Relaxed point defects in Na2TaAuO4 (C2/c)

Each is one defect in a periodic cell, named by the atoms that it adds and removes. Nearby atoms may have rearranged, and its site needn't be the most stable one. Unless it was free, the lattice is the bulk crystal's, which may come from another functional.

Ta in place of one Au atom (Au15Na32O64Ta17, charge +4), loosely relaxed in r2SCAN:
128
Lattice="-0.1867 6.6745 10.8881 -0.1867 -6.6745 10.8881 11.525 -3.3373 5.4228" pbc="T T T"
O 1.72 -0.538 2.138
Au 5.714 -0.885 4.161
O 3.702 -0.624 4.232
Ta 8.904 -2.426 4.944
O 1.551 0.662 4.869
O 1.421 -2.198 5.17
Ta 2.581 -0.935 5.955
O 7.779 -2.691 6.603
Au 5.767 -2.436 6.64
O 3.776 -2.212 6.634
Na -0.053 -2.674 6.821
Na -0.096 0.838 6.763
Na -0.109 3.955 6.817
O 3.591 0.643 6.947
Au 5.616 0.893 6.885
Ta 8.836 -4.273 7.648
Na 8.559 -0.791 7.636
O 1.494 -0.653 7.581
O 1.357 -4.427 7.932
O 1.34 2.229 7.895
O 9.837 -2.703 8.7
Na 2.787 -2.537 8.688
Ta 2.504 0.943 8.652
O 7.743 -3.998 9.335
O 3.728 -4.483 9.364
Au 5.717 -4.203 9.43
O 3.692 2.221 9.362
Na 11.433 -4.189 9.524
Na -0.153 -0.873 9.509
Na -0.107 -3.989 9.58
Au 5.568 -0.854 9.596
O 7.566 -1.145 9.678
O 3.54 -0.616 9.673
O 1.42 0.639 10.303
O 1.492 -6.06 10.366
Na 8.655 -5.854 10.374
Ta 8.762 -2.416 10.355
Na 8.489 0.815 10.357
O 1.291 -2.232 10.633
O 1.31 4.423 10.639
O 9.921 -1.147 11.129
Na 2.713 -4.11 11.389
O 9.759 -4.027 11.428
Ta 2.446 -0.916 11.359
Na 2.702 2.537 11.387
O 7.648 -2.807 12.044
Au 5.63 -2.495 12.127
O 3.647 -2.183 12.068
O 3.7 4.531 12.091
Au 5.51 0.943 12.288
O 3.834 -5.953 12.447
O 3.491 0.652 12.385
O 7.511 1.188 12.385
O 7.293 -5.685 12.466
Ta 5.624 -6.484 12.599
Na 8.393 -0.796 13.039
O 1.391 -0.623 13.042
Na 8.759 -7.514 13.124
Ta 8.778 -4.191 13.132
Ta 8.74 2.407 13.124
O 1.242 2.245 13.337
O 1.281 -4.428 13.356
O 9.837 -5.6 13.78
O 9.883 1.091 13.829
O 9.725 -2.782 14.11
Na 2.653 -2.505 14.099
Ta 2.401 0.939 14.071
Na 2.619 4.14 14.107
Ta 2.374 -5.719 14.153
Au 5.605 -4.301 14.739
O 3.629 -4.457 14.789
O 7.603 -4.038 14.756
O 3.608 2.216 14.767
O 7.638 2.715 14.791
Na 11.328 -0.71 14.901
Au 5.605 2.469 14.869
Na 11.358 2.483 14.926
Au 5.468 -0.888 15.002
Na -0.257 -0.82 14.961
Na -0.227 2.669 14.975
O 7.506 -7.797 15.068
O 7.463 -1.198 15.086
O 3.448 -0.616 15.118
Na 8.47 -5.883 15.836
O 1.355 0.656 15.776
Na 8.392 0.767 15.782
Ta 8.645 -2.432 15.864
O 1.192 -2.214 16.086
O 9.839 -7.765 16.549
O 9.826 -1.135 16.519
Ta 2.351 -0.907 16.793
Na 2.633 2.535 16.807
Na 2.621 -4.104 16.852
O 9.665 -3.982 16.869
O 9.712 2.726 16.854
O 7.573 -2.679 17.519
O 3.569 -2.168 17.502
Na 11.311 -2.509 17.647
Au 5.548 -2.444 17.596
Na 11.256 0.534 17.627
Na 11.301 -9.136 17.692
Na 11.294 -5.946 17.674
Na -0.275 0.841 17.683
Au 5.457 0.859 17.757
O 7.452 1.137 17.824
O 7.423 -5.515 17.855
O 3.427 0.653 17.856
O 1.335 -0.62 18.524
Ta 8.623 -4.257 18.573
Na 8.366 -0.788 18.564
O 9.782 -5.547 19.307
O 9.82 1.111 19.259
Na 2.601 -2.526 19.521
Ta 2.336 0.947 19.501
O 9.633 -2.662 19.592
O 7.528 -3.915 20.249
Au 5.502 -4.174 20.343
Na 11.221 -7.263 20.383
O 3.428 -0.608 20.62
O 7.403 -1.055 20.666
Au 5.445 -0.69 20.702
Ta 8.632 -2.393 21.283
O 9.794 -1.094 22.01
Ta 2.226 -0.938 22.196
O 9.578 -3.922 22.316
O 7.504 -2.64 23.002
Au 5.503 -2.444 23.082
O 9.584 -2.713 25.048

Ta in place of one Au atom (Au15Na32O64Ta17, charge +3, atomic moments summing to 0.8 μB), loosely relaxed in r2SCAN:
128
Lattice="-0.1867 6.6745 10.8881 -0.1867 -6.6745 10.8881 11.525 -3.3373 5.4228" pbc="T T T"
O 1.684 -0.554 2.147
Au 5.704 -0.891 4.195
O 3.691 -0.619 4.243
Ta 8.898 -2.424 4.943
O 1.543 0.651 4.874
O 1.417 -2.209 5.175
Ta 2.574 -0.934 5.954
O 7.782 -2.699 6.61
O 3.771 -2.211 6.637
Au 5.764 -2.457 6.67
Na -0.06 -2.686 6.821
Na -0.1 0.836 6.773
Na -0.112 3.969 6.812
Au 5.621 0.888 6.889
O 3.593 0.641 6.953
Na 8.562 -0.798 7.639
O 1.492 -0.649 7.589
Ta 8.836 -4.278 7.651
O 1.352 -4.432 7.926
O 1.343 2.231 7.897
O 9.84 -2.709 8.705
Na 2.778 -2.536 8.683
Ta 2.505 0.942 8.654
O 7.741 -4.001 9.339
O 3.723 -4.481 9.36
Au 5.716 -4.223 9.438
O 3.696 2.218 9.363
Na 11.435 -4.197 9.523
Na -0.151 -0.867 9.512
Na -0.163 5.826 9.503
Na -0.095 -4.011 9.59
Au 5.571 -0.858 9.602
O 7.57 -1.149 9.683
O 3.542 -0.619 9.676
O 1.424 0.64 10.308
O 1.473 -6.037 10.361
Na 8.613 -5.865 10.384
Ta 8.767 -2.422 10.361
Na 8.499 0.812 10.358
O 1.295 -2.234 10.63
O 1.31 4.434 10.644
O 9.925 -1.148 11.131
Na 2.716 -4.13 11.392
O 9.762 -4.028 11.431
Ta 2.447 -0.918 11.361
Na 2.711 2.55 11.392
O 7.655 -2.8 12.049
Au 5.631 -2.513 12.132
O 3.645 -2.194 12.067
O 3.7 4.547 12.079
Au 5.515 0.919 12.293
O 3.491 0.649 12.386
O 7.516 1.183 12.384
O 3.761 -5.973 12.471
O 7.369 -5.662 12.492
Ta 5.626 -6.327 12.661
Na 8.403 -0.801 13.047
O 1.388 -0.625 13.039
Na 8.756 -7.512 13.122
Ta 8.773 -4.214 13.133
Ta 8.742 2.414 13.111
O 1.244 2.249 13.335
O 1.262 -4.43 13.355
O 9.858 -5.595 13.797
O 9.885 1.099 13.83
Ta 2.371 -5.717 14.142
O 9.732 -2.773 14.114
Na 2.647 -2.508 14.1
Ta 2.401 0.94 14.072
Na 2.628 4.152 14.1
O 3.607 -4.446 14.802
Au 5.593 -4.239 14.772
O 7.611 -4.01 14.767
O 3.605 2.221 14.766
O 7.64 2.718 14.787
Na 11.328 -0.702 14.9
Au 5.606 2.471 14.866
Au 5.473 -0.876 15.006
Na -0.257 -0.825 14.963
Na -0.229 2.67 14.972
O 7.502 -7.799 15.082
O 7.472 -1.182 15.093
O 3.446 -0.616 15.114
Na 8.46 -5.88 15.83
O 1.349 0.657 15.767
Na 8.4 0.777 15.781
Ta 8.657 -2.428 15.853
O 1.19 -2.214 16.08
O 9.837 -1.13 16.524
O 9.84 -7.769 16.553
Ta 2.352 -0.909 16.793
Na 2.63 2.535 16.806
Na 2.614 -4.11 16.853
O 9.68 -3.985 16.867
O 9.711 2.718 16.858
O 7.581 -2.692 17.51
O 3.564 -2.175 17.496
Au 5.551 -2.463 17.58
Na 11.263 0.555 17.63
Na 11.298 -9.149 17.689
Na 11.298 -5.953 17.667
Na 11.311 -2.503 17.652
Na -0.279 0.84 17.679
Au 5.453 0.863 17.748
O 3.418 0.651 17.847
O 7.453 1.134 17.822
O 7.43 -5.523 17.853
Na 8.37 -0.8 18.546
O 1.324 -0.625 18.51
Ta 8.635 -4.261 18.566
O 9.79 -5.559 19.3
O 9.817 1.103 19.264
Na 2.609 -2.522 19.527
Ta 2.334 0.939 19.506
O 9.651 -2.679 19.584
O 7.541 -3.932 20.244
Au 5.512 -4.189 20.339
Na 11.218 -7.272 20.381
O 7.418 -1.083 20.612
Au 5.434 -0.739 20.585
O 3.39 -0.608 20.596
Ta 8.627 -2.388 21.267
O 9.796 -1.095 22.007
Ta 2.227 -0.92 22.205
O 9.589 -3.937 22.314
O 7.516 -2.634 22.986
Au 5.512 -2.385 23.059
O 9.585 -2.708 25.048

Au in place of one O atom (Au17Na32O63Ta16, charge +1), loosely relaxed in r2SCAN:
128
Lattice="-0.1867 6.6745 10.8881 -0.1867 -6.6745 10.8881 11.525 -3.3373 5.4228" pbc="T T T"
O 1.557 -0.648 2.156
Au 5.68 -0.876 4.189
O 3.638 -0.649 4.251
O 1.526 0.63 4.873
Ta 8.872 -2.418 4.989
O 1.39 -2.238 5.202
Ta 2.532 -0.929 5.916
O 7.792 -2.699 6.662
O 3.749 -2.148 6.674
Na 11.492 -2.503 6.798
Au 5.754 -2.44 6.757
O 3.594 0.71 6.903
O 1.502 -0.606 7.616
Ta 8.858 -4.266 7.7
Na 8.605 -0.818 7.692
O 1.326 -4.433 7.918
O 1.323 2.259 7.89
Ta 2.552 0.986 8.54
O 9.855 -2.731 8.724
Na 2.777 -2.501 8.713
O 3.692 -4.47 9.311
O 3.686 2.267 9.317
Au 5.707 -4.215 9.365
O 7.745 -3.985 9.371
Na 11.434 -4.188 9.529
Na -0.141 -0.878 9.536
Au 5.602 -0.848 9.585
O 3.557 -0.527 9.632
O 7.591 -1.16 9.714
O 1.435 -6.03 10.334
O 1.418 0.694 10.336
Na 8.537 -5.897 10.378
Na 8.54 0.784 10.395
Ta 8.766 -2.441 10.46
O 1.261 4.448 10.619
O 1.543 -2.174 10.778
O 9.952 -1.117 11.129
Ta 2.46 -0.639 11.313
Na 2.539 2.65 11.307
Na 2.64 -4.187 11.364
O 9.864 -4.078 11.433
O 3.633 4.457 12.049
Au 5.307 -3.674 12.064
O 7.815 -2.753 12.114
Na 11.375 -5.983 12.21
Na -0.165 -2.691 12.236
Na 11.381 -2.508 12.244
Na 11.369 0.644 12.183
Au 5.486 1.315 12.265
Au 5.606 -6.183 12.394
O 3.521 -6.146 12.439
O 7.588 -5.647 12.443
Au 4.838 -1.265 12.426
O 3.439 0.955 12.372
O 7.517 1.216 12.401
O 1.504 -0.561 13.048
Na 8.575 -7.509 13.135
Ta 8.753 -4.294 13.102
Na 8.374 -0.79 13.086
Ta 8.759 2.444 13.133
O 1.279 -4.444 13.336
O 1.198 2.293 13.407
O 9.884 1.102 13.836
O 9.94 -5.588 13.882
Ta 2.412 -5.764 14.093
Na 2.684 -2.531 14.106
Na 2.632 4.167 14.094
O 9.787 -2.736 14.18
Ta 2.388 1.035 14.155
Na 11.236 -7.473 14.846
O 3.609 -4.508 14.818
O 7.669 -3.997 14.813
O 7.657 2.715 14.823
Au 5.629 -4.238 14.904
Na 11.278 -0.668 14.889
O 3.593 2.277 14.875
Na 11.354 2.49 14.942
Au 5.611 2.521 14.961
Au 5.504 -0.817 15.124
O 3.454 -0.553 15.146
O 7.5 -7.814 15.159
O 7.499 -1.151 15.161
Na 8.478 -5.885 15.826
Ta 8.711 -2.439 15.836
O 1.32 0.676 15.789
Na 8.439 0.798 15.832
O 1.214 -2.212 16.06
O 9.866 -7.788 16.584
O 9.858 -1.118 16.572
Na 2.568 -4.091 16.778
Ta 2.37 -0.912 16.809
O 9.745 -3.983 16.898
Na 2.612 2.581 16.897
O 9.71 2.689 16.889
O 7.613 -2.744 17.526
O 3.563 -2.189 17.508
Au 5.57 -2.499 17.602
Na 11.269 0.685 17.65
Na -0.28 0.859 17.639
Au 5.467 -5.78 17.725
Na 11.251 -2.455 17.778
O 3.402 0.641 17.848
Au 5.446 0.876 17.754
O 7.476 -5.566 17.861
O 7.448 1.152 17.861
Na 8.372 -0.806 18.52
O 1.294 -0.628 18.484
Ta 8.664 -4.285 18.57
O 9.841 -5.581 19.293
O 9.806 1.077 19.302
Na 2.522 -2.495 19.525
Ta 2.3 0.929 19.525
O 9.666 -2.709 19.608
Au 5.519 -4.178 20.309
O 7.566 -3.989 20.253
Na 11.227 -7.399 20.354
Na 11.255 -4.18 20.428
Au 5.383 -0.871 20.449
Na 11.216 -0.584 20.403
O 7.39 -1.152 20.553
O 3.344 -0.625 20.565
Ta 8.594 -2.405 21.279
O 9.752 -1.104 22.011
Ta 2.243 -0.929 22.247
O 9.617 -3.96 22.334
O 7.508 -2.673 22.977
Au 5.465 -2.444 23.044
O 9.578 -2.685 25.061

Au in place of one O atom (Au17Na32O63Ta16, charge -1), loosely relaxed in r2SCAN:
128
Lattice="-0.1867 6.6745 10.8881 -0.1867 -6.6745 10.8881 11.525 -3.3373 5.4228" pbc="T T T"
O 1.442 -0.75 2.195
Au 5.66 -0.82 4.182
O 3.593 -0.612 4.239
O 1.48 0.643 4.917
Ta 8.871 -2.404 4.976
O 1.371 -2.23 5.227
Ta 2.495 -0.883 5.912
O 7.781 -2.677 6.646
O 3.735 -2.116 6.647
Au 5.739 -2.412 6.735
Na 11.483 -2.485 6.817
Na -0.09 0.925 6.819
O 3.604 0.73 6.917
O 1.514 -0.568 7.638
Ta 8.847 -4.221 7.717
Na 8.622 -0.81 7.681
O 1.285 -4.453 7.893
O 1.35 2.301 7.919
Ta 2.56 1.008 8.57
O 9.872 -2.694 8.701
Na 2.75 -2.466 8.685
O 3.642 -4.44 9.262
Au 5.677 -4.146 9.338
O 3.707 2.289 9.339
O 7.743 -3.913 9.367
Na 11.433 -4.168 9.53
Na -0.072 -0.754 9.597
Au 5.632 -0.847 9.576
O 3.586 -0.522 9.621
O 7.62 -1.128 9.702
O 1.359 -6.035 10.3
Na 8.404 -5.897 10.301
O 1.491 0.715 10.354
Na 8.558 0.788 10.393
Ta 8.809 -2.403 10.479
O 1.205 4.459 10.616
O 1.588 -2.173 10.783
O 9.961 -1.028 11.126
Ta 2.535 -0.662 11.342
Na 2.495 2.628 11.325
Na 2.726 -4.114 11.355
O 9.983 -3.919 11.414
Au 5.477 -4.17 12.089
O 7.874 -2.688 12.131
Au 5.567 3.979 12.112
O 3.556 4.419 12.067
Na 11.326 -5.985 12.198
Na -0.106 -2.669 12.247
Na 11.381 0.713 12.198
Au 5.668 -6.727 12.339
Au 4.852 -1.669 12.298
Au 5.496 1.067 12.318
O 3.186 -6.024 12.375
O 7.985 -5.6 12.366
O 3.445 0.921 12.402
O 7.523 1.13 12.427
O 1.507 -0.58 13.045
Na 8.422 -7.573 13.089
Ta 8.883 -4.252 13.101
Na 8.495 -0.786 13.124
Ta 8.734 2.407 13.124
O 1.208 -4.377 13.395
O 1.182 2.278 13.425
O 9.883 1.098 13.856
O 10.112 -5.449 13.989
Ta 2.376 -5.72 14.077
Na 2.663 -2.528 14.129
Na 2.586 4.175 14.126
Ta 2.382 1.02 14.158
O 9.9 -2.549 14.253
Na 11.253 -7.383 14.85
O 3.594 -4.498 14.826
O 7.752 -3.95 14.785
O 7.635 2.717 14.811
Au 5.668 -4.264 14.877
Na 11.283 -0.632 14.933
O 3.571 2.278 14.889
Au 5.592 2.519 14.954
Na 11.316 2.503 14.96
Au 5.503 -0.838 15.078
O 3.447 -0.561 15.137
O 7.498 -7.793 15.179
O 7.508 -1.124 15.152
Na 8.532 -5.856 15.772
Ta 8.745 -2.388 15.827
O 1.309 0.664 15.791
Na 8.413 0.823 15.866
O 1.212 -2.21 16.057
O 9.878 -7.786 16.563
O 9.832 -1.053 16.647
Na 2.567 -4.091 16.781
Ta 2.368 -0.908 16.818
O 9.774 -3.942 16.894
Na 2.593 2.595 16.916
O 9.693 2.705 16.888
O 7.619 -2.737 17.523
O 3.563 -2.192 17.505
Au 5.576 -2.497 17.593
Au 5.48 -5.77 17.708
Na 11.26 0.748 17.689
O 7.503 -5.568 17.806
Na 11.268 -2.442 17.771
Au 5.426 0.887 17.776
O 3.381 0.632 17.85
O 7.428 1.185 17.892
Ta 8.675 -4.281 18.53
Na 8.357 -0.791 18.512
O 1.269 -0.646 18.467
O 9.857 -5.575 19.26
O 9.77 1.101 19.326
Na 2.516 -2.479 19.547
Ta 2.261 0.924 19.542
O 9.673 -2.718 19.602
O 7.583 -4.031 20.224
Au 5.539 -4.205 20.301
Na 11.212 -7.348 20.373
Na 11.253 -4.182 20.423
Na 11.18 -0.589 20.409
O 7.369 -1.21 20.517
Au 5.343 -0.881 20.464
O 3.291 -0.618 20.581
Ta 8.575 -2.443 21.257
O 9.725 -1.156 22.01
O 9.617 -4.009 22.334
Ta 2.184 -0.917 22.3
O 7.458 -2.791 22.921
Na 11.209 -2.5 23.081
O 9.536 -2.69 25.028

Au in place of one O atom (Au17Na32O63Ta16, charge -3), loosely relaxed in r2SCAN:
128
Lattice="-0.1867 6.6745 10.8881 -0.1867 -6.6745 10.8881 11.525 -3.3373 5.4228" pbc="T T T"
O 1.34 -0.826 2.085
O 3.567 -0.556 4.183
O 1.398 0.593 4.887
Ta 8.83 -2.421 4.951
O 1.381 -2.242 5.175
Ta 2.473 -0.87 5.857
O 7.74 -2.658 6.637
O 3.723 -2.11 6.588
Na 11.387 -2.534 6.742
Au 5.716 -2.388 6.675
Na -0.08 0.96 6.788
O 3.64 0.699 6.912
Au 5.713 0.719 7.032
O 1.527 -0.532 7.588
Na 8.675 -0.83 7.695
O 1.225 -4.444 7.827
Ta 8.78 -4.204 7.767
O 1.388 2.337 7.851
Ta 2.562 1.03 8.546
O 9.891 -2.663 8.633
Na 2.772 -2.434 8.643
O 3.558 -4.401 9.208
O 3.717 2.326 9.297
O 7.817 -3.927 9.402
Na 11.399 -4.216 9.48
Au 5.634 -0.839 9.579
Na -0.039 -0.731 9.59
O 3.59 -0.486 9.569
O 7.614 -1.146 9.704
O 1.322 -6.03 10.268
Na 8.365 -5.896 10.333
O 1.52 0.749 10.304
Na 8.574 0.777 10.348
Ta 8.815 -2.447 10.469
O 1.207 4.441 10.536
Au 5.357 -4.467 10.555
O 1.496 -2.136 10.71
O 9.969 -1.032 11.086
Na 2.548 -4.14 11.334
Ta 2.527 -0.691 11.309
Na 2.544 2.619 11.325
O 10.047 -3.931 11.364
Au 4.651 -2.065 11.988
O 3.558 4.459 12.024
Au 5.675 -6.652 12.125
Na 11.35 -6.086 12.118
O 7.946 -2.722 12.136
Au 5.558 4.043 12.076
Na -0.198 -2.618 12.186
Na 11.408 0.704 12.173
Na -0.194 0.894 12.319
Au 5.514 0.961 12.303
O 3.135 -6.039 12.373
O 3.478 0.844 12.384
O 7.528 1.113 12.39
O 8.05 -5.619 12.45
O 1.492 -0.583 13.002
Na 8.473 -7.598 13.085
Ta 9.014 -4.257 13.118
Na 8.544 -0.79 13.08
Ta 8.725 2.4 13.09
O 1.015 -4.429 13.223
Au 5.66 -4.261 13.182
O 1.227 2.275 13.365
O 9.895 1.121 13.816
O 10.27 -5.477 13.923
Ta 2.218 -5.679 14.031
Na 2.535 -2.448 14.077
Na 2.554 4.185 14.066
O 10.073 -2.443 14.204
Ta 2.41 1.001 14.154
Au 5.487 -1.982 14.604
O 3.198 -4.382 14.775
O 8.115 -3.94 14.82
O 3.569 2.316 14.847
O 7.607 2.708 14.763
Na 11.275 -7.34 14.851
Na 11.351 -0.603 14.923
Au 5.574 2.543 14.89
Au 5.44 -7.403 14.987
O 7.435 -7.811 15.116
O 7.665 -1.068 15.127
O 3.378 -0.519 15.117
Na 8.484 -5.883 15.769
Au 5.592 -4.434 15.767
Ta 8.837 -2.326 15.755
O 1.256 0.754 15.755
Na 8.4 0.858 15.872
O 1.223 -2.184 16.047
O 9.815 -7.769 16.505
O 9.966 -1.046 16.674
Na 2.625 -4.032 16.817
Ta 2.402 -0.877 16.768
O 9.619 2.726 16.827
Na 2.556 2.616 16.864
O 9.891 -4.007 16.964
O 7.717 -2.699 17.517
Au 5.653 -2.339 17.611
O 3.596 -2.105 17.553
Na 11.244 0.732 17.634
O 3.36 0.692 17.811
Au 5.388 0.949 17.813
O 7.539 -5.606 17.874
O 7.373 1.203 17.892
O 1.239 -0.623 18.411
Ta 8.729 -4.258 18.506
Na 8.418 -0.755 18.47
O 9.865 -5.563 19.313
O 9.74 1.094 19.276
Na 2.474 -2.449 19.517
Ta 2.23 0.961 19.493
O 9.696 -2.711 19.613
O 7.583 -4.002 20.213
Na 11.158 -7.335 20.308
Au 5.541 -4.141 20.279
Na 11.189 -0.681 20.335
Na 11.26 -4.166 20.433
Au 5.319 -0.872 20.353
O 7.362 -1.194 20.457
O 3.263 -0.597 20.524
Ta 8.55 -2.429 21.225
O 9.709 -1.14 21.977
O 9.592 -3.99 22.307
Ta 2.137 -0.901 22.255
O 7.436 -2.771 22.898
Na 11.198 -2.508 23.033
O 9.504 -2.694 25.001
Na 11.122 -4.164 25.788

Au in place of one O atom (Au17Na32O63Ta16, charge -2, atomic moments summing to 0.8 μB), loosely relaxed in r2SCAN:
128
Lattice="-0.1867 6.6745 10.8881 -0.1867 -6.6745 10.8881 11.525 -3.3373 5.4228" pbc="T T T"
O 1.375 -0.796 2.112
O 3.585 -0.568 4.185
O 1.421 0.604 4.882
Ta 8.839 -2.417 4.964
O 1.386 -2.239 5.176
Ta 2.48 -0.872 5.856
O 7.741 -2.656 6.643
O 3.732 -2.102 6.593
Au 5.72 -2.39 6.682
Na 11.407 -2.517 6.769
Na -0.097 0.949 6.792
O 3.631 0.723 6.897
Au 5.695 0.772 6.969
O 1.522 -0.536 7.584
Na 8.668 -0.827 7.694
O 1.241 -4.442 7.835
Ta 8.784 -4.204 7.766
O 1.369 2.331 7.861
Ta 2.562 1.033 8.531
Na 2.77 -2.45 8.64
O 9.887 -2.658 8.652
O 3.569 -4.413 9.214
O 3.708 2.321 9.301
O 7.81 -3.927 9.406
Na 11.4 -4.204 9.49
Au 5.624 -0.84 9.519
Na -0.037 -0.753 9.561
O 3.583 -0.489 9.556
O 7.6 -1.146 9.696
O 1.336 -6.041 10.272
Na 8.43 -5.897 10.323
O 1.509 0.734 10.304
Au 5.408 -4.491 10.445
Na 8.566 0.772 10.371
Ta 8.801 -2.445 10.471
O 1.214 4.442 10.563
O 1.539 -2.147 10.727
O 9.955 -1.033 11.093
Na 2.589 -4.141 11.328
Ta 2.518 -0.66 11.306
Na 2.538 2.622 11.33
O 10.023 -3.935 11.381
Au 4.748 -1.999 11.904
O 3.57 4.459 12.033
Au 5.698 -6.658 12.13
Na 11.356 -6.04 12.139
O 7.925 -2.715 12.142
Au 5.564 4.036 12.085
Na -0.174 -2.623 12.197
Na 11.396 0.713 12.177
Au 5.519 0.965 12.328
O 3.166 -6.032 12.369
O 8.026 -5.626 12.425
O 3.479 0.849 12.386
O 7.529 1.118 12.408
O 1.495 -0.584 13
Na 8.498 -7.588 13.095
Ta 8.967 -4.266 13.118
Au 5.6 -4.22 13.073
Na 8.542 -0.793 13.107
Ta 8.728 2.407 13.104
O 1.079 -4.404 13.261
O 1.22 2.264 13.377
O 9.89 1.117 13.829
O 10.219 -5.488 13.941
Ta 2.268 -5.686 14.034
Na 2.56 -2.466 14.076
Na 2.564 4.177 14.073
O 10.027 -2.48 14.224
Ta 2.409 0.994 14.163
Au 5.598 -1.8 14.444
Na 11.256 -7.379 14.837
O 3.306 -4.407 14.793
O 8.016 -3.958 14.816
O 7.609 2.717 14.775
Na 11.326 -0.615 14.919
O 3.574 2.302 14.856
Au 5.578 2.535 14.903
Na 11.308 2.506 14.924
Au 5.453 -7.426 14.99
O 7.449 -7.803 15.128
O 3.372 -0.54 15.107
O 7.601 -1.112 15.161
Au 5.561 -4.335 15.682
Na 8.522 -5.887 15.779
Ta 8.818 -2.37 15.781
O 1.263 0.739 15.768
Na 8.367 0.837 15.868
O 1.219 -2.195 16.046
O 9.827 -7.771 16.523
O 9.924 -1.056 16.661
Na 2.543 -4.041 16.794
Ta 2.399 -0.884 16.76
O 9.629 2.728 16.846
Na 2.564 2.611 16.875
O 9.841 -3.979 16.952
O 7.668 -2.711 17.529
O 3.596 -2.132 17.524
Au 5.63 -2.343 17.604
Na 11.237 0.742 17.643
Na 11.306 -2.441 17.762
O 3.368 0.673 17.817
Au 5.39 0.954 17.818
O 7.515 -5.598 17.86
O 7.374 1.206 17.899
O 1.246 -0.629 18.416
Ta 8.702 -4.266 18.526
Na 8.403 -0.757 18.477
O 9.853 -5.571 19.295
O 9.743 1.098 19.282
Na 2.472 -2.45 19.514
Ta 2.233 0.949 19.494
O 9.679 -2.721 19.611
O 7.574 -4.014 20.224
Na 11.153 -7.364 20.31
Au 5.533 -4.156 20.285
Na 11.252 -4.178 20.434
Au 5.325 -0.883 20.359
Na 11.2 -0.658 20.354
O 7.359 -1.198 20.471
O 3.276 -0.607 20.532
Ta 8.553 -2.43 21.239
O 9.712 -1.139 21.978
O 9.591 -3.989 22.314
Ta 2.154 -0.901 22.262
O 7.441 -2.764 22.911
Na 11.207 -2.503 23.033
O 9.515 -2.692 25.015
